Relaxed structures from a DFT study of an interstitial O2 molecule in amorphous In-Zn oxide (In:Zn = 2:1)

They can include metastable forms and reference structures, such as a clean host or a free molecule. Learned potentials proposed many of the starting structures, and made any amorphous part.

A periodic cell (In48O98Zn24, charge -2), relaxed in HSE06:
170
Lattice="13.0532 0 0 0 13.0532 0 0 0 13.0532" pbc="T T T"
O 0.127 7.844 0.247
O 9.825 8.905 0.185
Zn 4.362 4.659 0.32
In 0.954 12.271 0.384
O 7.032 3.512 0.474
Zn 10.241 10.828 0.453
O 5.229 6.362 0.609
O 4.735 11.422 0.563
O 5.301 0.976 0.694
Zn 6.57 10.587 0.667
In 11.08 0.746 0.797
O 9.258 12.718 0.773
O 12.592 4.926 0.945
In 7.435 5.472 0.948
O 11.989 11.834 0.854
O 2.646 5.489 1.06
O 2.499 0.569 1.184
O 12.973 1.513 1.235
O 9.499 4.683 1.18
O 3.301 8.957 1.487
O 7.945 7.42 1.591
O 4.048 3.227 1.732
Zn 3.662 7.096 1.706
Zn 5.927 2.558 1.767
Zn 7.981 0.005 2.141
In 0.016 6.968 2.078
In 4.269 12.879 2.068
O 10.575 2.064 2.346
Zn 8.848 3.049 2.261
In 12.473 3.3 2.259
Zn 9.682 8.39 2.25
O 7.144 11.229 2.319
O 1.21 11.553 2.383
O 10.284 10.35 2.499
O 11.074 7.118 2.654
O 7.416 1.768 2.799
In 12.277 10.831 2.831
In 1.066 0.759 2.864
O 6.617 5.335 2.939
Zn 10.244 5.438 2.869
In 2.793 4.459 3.027
O 0.452 8.934 2.988
In 2.489 9.973 3.064
In 6.671 7.436 3.256
O 1.179 2.919 3.409
O 1.112 5.815 3.366
O 4.007 11.482 3.531
O 3.962 6.27 3.62
Zn 5.754 10.598 3.71
O 11.64 4.338 3.798
O 8.413 8.741 3.84
O 12.326 12.964 3.79
O 9.026 4.233 3.873
In 8.779 10.825 3.942
O 9.032 12.906 3.895
Zn 10.656 0.928 4.049
O 5.396 8.782 4.144
O 2.413 0.703 4.345
O 5.279 0.85 4.405
In 7.313 4.778 4.845
In 7.317 0.715 4.875
O 3.481 6.774 4.904
O 12.069 10.339 4.946
O 6.94 11.539 4.883
O 3.508 3.789 4.982
In 13.048 5.282 5.014
In 0.404 8.736 5.095
O 2.218 9.726 5.079
Zn 10.262 3.656 5.271
O 6.989 6.785 5.298
Zn 4.868 2.494 5.417
In 3.786 12.706 5.443
In 1.881 2.361 5.517
Zn 12.849 12.147 5.467
O 10.109 1.786 5.713
In 8.487 8.202 5.836
O 6.719 2.997 5.882
O 0.302 7.003 6.052
In 5.097 7.835 6.081
O 9.107 10.369 6.091
O 1.245 4.226 6.359
O 11.553 4.65 6.384
O 1.429 12.143 6.503
O 8.753 4.837 6.607
In 3.086 5.292 6.577
O 10.3 7.81 6.621
O 3.561 1.5 6.652
O 0.199 1.746 6.688
O 4.789 11.439 6.711
In 11.074 10.004 6.792
In 7.082 10.979 6.831
O 7.815 0.106 6.909
O 11.514 12.29 7.04
O 6.91 8.82 7.13
In 2.243 10.26 7.129
O 4.941 6.026 7.247
O 0.229 9.428 7.314
In 9.907 0.523 7.359
O 3.785 8.835 7.47
In 10.356 5.903 7.564
In 12.634 3.432 7.682
In 7.743 3.495 7.721
In 0.323 0.125 8
Zn 0.596 7.41 7.983
O 2.232 6.292 8.304
O 8.867 2.014 8.608
O 3.551 3.793 8.591
In 3.597 1.772 8.719
O 11.936 6.771 8.826
O 10.876 9.829 8.817
In 4.681 11.616 8.779
O 10.935 4.19 8.906
Zn 5.152 5.005 8.879
Zn 7.446 7.956 8.856
O 6.8 11.3 8.909
O 2.689 11.368 8.872
In 7.331 0.443 9.007
O 5.239 0.589 8.995
O 8.962 6.688 9.099
O 6.543 3.808 9.33
In 3.546 7.821 9.255
Zn 12.933 9.824 9.348
O 1.721 1.111 9.352
O 11.895 1.395 9.391
O 0.61 3.881 9.428
O 9.303 12.652 9.397
O 1.536 8.606 9.551
O 0.052 11.752 9.58
In 10.505 8.034 9.847
Zn 9.494 10.775 9.79
O 5.754 8.195 9.865
In 2.401 4.88 9.976
In 10.256 2.68 10.237
O 8.508 9.145 10.202
In 12.216 5.299 10.313
O 4.204 6.001 10.319
In 1.993 12.335 10.563
In 6.605 10.005 10.695
In 11.624 12.721 10.681
In 0.428 2.279 10.849
Zn 8.806 5.667 10.8
O 12.185 8.768 10.942
O 4.73 11.006 10.853
O 7.08 1.051 11.104
O 8.761 3.79 11.135
O 1.02 5.94 11.234
O 3.528 0.554 11.402
In 6.767 3.168 11.439
O 11.81 3.581 11.544
O 10.681 6.328 11.529
In 1.156 8.059 11.519
O 10.275 11.396 11.543
O 3.36 8.215 11.618
O 0.355 0.338 11.73
In 5.369 7.156 11.737
O 10.433 1.146 11.813
In 8.739 12.923 11.8
O 4.731 3.437 11.89
In 5.377 12.806 11.948
O 1.898 3.288 11.965
O 7.447 6.421 11.969
O 7.176 11.578 12.055
O 1.854 10.92 12.155
Zn 11.394 8.027 12.605
O 6.313 9.014 12.587
In 3.659 9.964 12.65
Zn 8.114 8.137 12.785
In 3.4 2.067 12.898
Zn 10.877 4.726 12.907
Zn 1.197 4.894 12.947
